Relaxed point defects in CdMgZnBi2I12 (P312)

Each is one defect in a periodic cell, named by the atoms that it adds and removes. Nearby atoms may have rearranged, and its site needn't be the most stable one. Unless it was free, the lattice is the bulk crystal's, which may come from another functional.

Pb in place of one Bi atom (Bi15Cd8I96Mg8PbZn8, charge -1), relaxed in r2SCAN+rVV10:
136
Lattice="-10.9811 -6.3399 -13.8878 -10.9811 -6.3399 13.8878 -18.3018 6.3399 0" pbc="T T T"
I -23.175 -2.214 -12.256
I -19.594 -4.186 -12.243
I -26.77 0.042 -12.249
I -9.852 -4.239 -8.85
I -24.34 -0.09 -8.853
I -13.379 -6.352 -8.791
I -20.703 -6.347 -8.786
I -24.421 -4.284 -8.778
I -17.094 -4.273 -8.782
I -28.087 -2.07 -8.795
I -20.749 -2.087 -8.787
I -13.451 -2.068 -8.785
Bi -21.985 -4.219 -6.956
Bi -14.612 -4.206 -6.958
Bi -29.248 -4.22 -6.933
Bi -10.911 -2.156 -6.945
Bi -32.94 -2.116 -6.946
Bi -18.289 -2.123 -6.947
Bi -25.621 -2.041 -6.946
Pb -25.615 2.107 -6.945
I -19.504 -8.418 -5.101
I -23.224 -6.339 -5.096
I -15.891 -6.343 -5.105
I -34.142 -4.268 -5.1
I -26.813 -4.289 -5.109
I -19.493 -4.262 -5.105
I -12.17 -4.276 -5.095
I -30.488 -2.08 -5.101
I -23.15 -2.067 -5.102
I -15.832 -2.081 -5.097
I -19.544 -0.01 -5.094
I -12.258 0.006 -5.113
I -8.578 -2.027 -5.044
I -26.893 -0.081 -5.043
I -23.079 2.102 -5.037
I -20.667 -10.523 -1.645
I -24.402 -8.53 -1.646
I -17.077 -8.539 -1.647
I -35.453 -6.297 -1.646
I -28.135 -6.3 -1.641
I -20.81 -6.296 -1.646
I -13.494 -6.296 -1.641
I -31.645 -4.187 -1.642
I -24.325 -4.182 -1.647
I -17.008 -4.184 -1.644
I -9.684 -4.186 -1.644
I -28.061 -2.209 -1.632
I -20.738 -2.197 -1.647
I -13.421 -2.198 -1.644
I -6.1 -2.197 -1.647
I -24.467 0.044 -1.644
I -17.15 0.039 -1.642
I -9.837 0.056 -1.638
I -20.651 2.155 -1.633
I -13.348 2.157 -1.65
I -17.078 4.142 -1.641
Zn -25.628 -10.56 0.006
Mg -29.282 -8.455 0.001
Mg -21.961 -8.454 -0.002
Cd -32.941 -6.342 0.001
Cd -25.621 -6.343 -0.001
Cd -18.296 -6.344 0.001
Zn -36.602 -4.228 0
Zn -29.274 -4.237 0.002
Zn -21.959 -4.228 -0.005
Zn -14.647 -4.222 0.006
Zn -7.321 -4.227 -0.007
Mg -32.942 -2.115 0.002
Mg -25.619 -2.113 -0.001
Mg -18.302 -2.116 0
Mg -10.98 -2.113 -0.003
Mg -3.66 -2.115 -0.001
Cd -29.282 -0.003 0
Cd -21.958 0.001 -0.001
Cd -14.634 0.001 -0.001
Cd -7.32 -0.004 0
Zn -18.295 2.103 0.002
Zn -10.979 2.112 -0.005
Mg -14.64 4.227 -0.003
Cd -18.302 6.338 0.001
I -23.269 -10.524 1.633
I -26.845 -8.541 1.648
I -19.519 -8.54 1.64
I -30.429 -6.306 1.647
I -23.105 -6.301 1.641
I -15.782 -6.293 1.639
I -34.239 -4.19 1.641
I -26.905 -4.193 1.646
I -19.598 -4.189 1.641
I -12.272 -4.185 1.64
I -30.502 -2.208 1.649
I -23.178 -2.203 1.642
I -15.862 -2.197 1.647
I -8.542 -2.201 1.642
I -26.768 0.038 1.641
I -19.448 0.028 1.648
I -12.128 0.036 1.643
I -4.81 0.033 1.647
I -23.258 2.154 1.641
I -15.932 2.152 1.643
I -19.52 4.136 1.647
I -17.04 -8.368 5.044
I -28.025 -6.344 5.102
I -20.688 -6.339 5.097
I -13.359 -6.346 5.109
I -31.748 -4.283 5.102
I -24.421 -4.266 5.096
I -9.786 -4.263 5.104
I -17.1 -4.249 5.094
I -28.083 -2.084 5.092
I -20.761 -2.084 5.103
I -13.441 -2.081 5.099
I -6.126 -2.081 5.102
I -24.365 -0.004 5.1
I -17.039 0.003 5.093
I -20.759 2.076 5.103
Bi -14.632 -4.262 6.929
Bi -33.009 -2.157 6.945
Bi -25.624 -2.127 6.945
Bi -18.302 -2.103 6.943
Bi -10.993 -2.109 6.942
Bi -25.623 2.11 6.946
Bi -21.964 -4.258 6.957
Bi -29.304 -4.209 6.959
I -15.912 -6.339 8.789
I -26.819 -4.264 8.79
I -19.494 -4.254 8.785
I -12.181 -4.26 8.796
I -30.47 -2.065 8.781
I -23.164 -2.074 8.779
I -15.843 -2.085 8.781
I -26.887 -0.005 8.785
I -19.56 0.005 8.783
I -13.498 -6.296 12.246
I -17.005 -4.185 12.247
I -20.734 -2.194 12.239

Pb in place of one Bi atom (Bi15Cd8I96Mg8PbZn8, charge +1), relaxed in r2SCAN+rVV10:
136
Lattice="-10.9811 -6.3399 -13.8878 -10.9811 -6.3399 13.8878 -18.3018 6.3399 0" pbc="T T T"
I -19.603 -4.187 -12.25
I -26.767 0.039 -12.253
I -23.188 -2.187 -12.243
I -20.714 -6.334 -8.796
I -13.358 -6.341 -8.786
I -17.088 -4.254 -8.791
I -9.714 -4.287 -8.767
I -24.419 -4.226 -8.796
I -28.069 -2.074 -8.79
I -20.76 -2.076 -8.795
I -13.402 -2.095 -8.799
I -24.351 0.05 -8.765
Bi -29.288 -4.226 -6.958
Bi -21.941 -4.227 -6.93
Bi -14.64 -4.243 -6.932
Bi -32.938 -2.115 -6.945
Bi -25.616 -2.137 -6.94
Bi -18.301 -2.109 -6.945
Bi -10.991 -2.109 -6.949
Pb -25.604 2.115 -6.935
I -19.501 -8.419 -5.094
I -23.225 -6.332 -5.101
I -15.891 -6.341 -5.093
I -34.131 -4.262 -5.104
I -19.491 -4.263 -5.1
I -12.17 -4.26 -5.094
I -26.817 -4.224 -5.083
I -30.469 -2.071 -5.102
I -23.161 -2.069 -5.098
I -15.841 -2.079 -5.103
I -8.471 -2.104 -5.118
I -19.557 0.002 -5.099
I -12.204 -0.029 -5.09
I -26.87 0.054 -5.114
I -23.195 2.068 -5.104
I -35.45 -6.299 -1.652
I -28.053 -2.182 -1.652
I -9.817 0.024 -1.653
I -20.677 2.148 -1.652
I -20.666 -10.526 -1.647
I -24.401 -8.54 -1.631
I -17.077 -8.54 -1.649
I -28.132 -6.299 -1.644
I -20.808 -6.297 -1.648
I -13.499 -6.289 -1.628
I -31.639 -4.188 -1.645
I -24.322 -4.182 -1.646
I -17.002 -4.187 -1.637
I -9.685 -4.187 -1.639
I -20.736 -2.198 -1.645
I -13.419 -2.193 -1.637
I -6.098 -2.199 -1.64
I -24.469 0.044 -1.641
I -17.154 0.043 -1.643
I -13.334 2.155 -1.642
I -17.081 4.139 -1.645
Zn -25.632 -10.558 0.012
Mg -29.282 -8.455 -0.001
Mg -21.957 -8.451 -0.002
Cd -32.939 -6.339 -0.007
Cd -25.614 -6.338 -0.001
Cd -18.302 -6.343 -0.004
Zn -36.604 -4.229 -0.014
Zn -29.276 -4.242 -0.004
Zn -21.955 -4.229 -0.007
Zn -14.648 -4.214 0.008
Mg -32.941 -2.116 -0.002
Mg -25.617 -2.113 -0.001
Mg -18.301 -2.116 0.001
Mg -10.979 -2.117 0.003
Mg -3.659 -2.114 0.002
Cd -29.282 -0.002 0.007
Cd -21.959 -0.006 0.004
Cd -14.64 -0.002 -0.001
Cd -7.314 -0.004 0.007
Zn -25.62 2.112 0.007
Zn -18.289 2.1 -0.003
Zn -10.974 2.112 -0.008
Mg -14.64 4.229 -0.007
Cd -18.299 6.337 -0.004
I -26.84 -8.537 1.649
I -19.517 -8.543 1.638
I -30.429 -6.31 1.64
I -23.102 -6.298 1.64
I -34.24 -4.186 1.634
I -26.916 -4.187 1.633
I -19.596 -4.187 1.639
I -12.28 -4.187 1.645
I -30.495 -2.212 1.638
I -23.177 -2.203 1.639
I -15.859 -2.203 1.648
I -8.54 -2.2 1.649
I -26.765 0.041 1.643
I -19.445 0.039 1.64
I -12.12 0.049 1.637
I -23.255 2.155 1.643
I -15.925 2.151 1.637
I -19.515 4.128 1.636
I -23.237 -10.53 1.652
I -15.8 -6.316 1.655
I -4.805 0.041 1.65
I -17.128 -8.451 5.12
I -13.392 -6.355 5.093
I -28.005 -6.343 5.097
I -20.685 -6.35 5.104
I -31.737 -4.263 5.108
I -24.413 -4.268 5.099
I -17.098 -4.272 5.1
I -9.783 -4.262 5.104
I -28.072 -2.083 5.096
I -20.762 -2.08 5.1
I -13.438 -2.078 5.092
I -6.114 -2.079 5.105
I -24.364 -0.003 5.097
I -17.035 -0.01 5.099
I -20.755 2.076 5.093
Bi -29.255 -4.24 6.936
Bi -21.95 -4.22 6.934
Bi -32.907 -2.096 6.945
Bi -25.614 -2.11 6.94
Bi -18.298 -2.12 6.941
Bi -10.974 -2.112 6.95
Bi -25.621 2.111 6.946
Bi -14.637 -4.204 6.955
I -15.893 -6.341 8.784
I -26.812 -4.261 8.797
I -19.49 -4.27 8.793
I -12.177 -4.257 8.795
I -30.497 -2.091 8.797
I -23.154 -2.093 8.794
I -15.836 -2.069 8.792
I -26.884 -0.002 8.783
I -19.542 0.001 8.792
I -20.742 -2.203 12.241
I -13.499 -6.287 12.257
I -17.008 -4.185 12.251
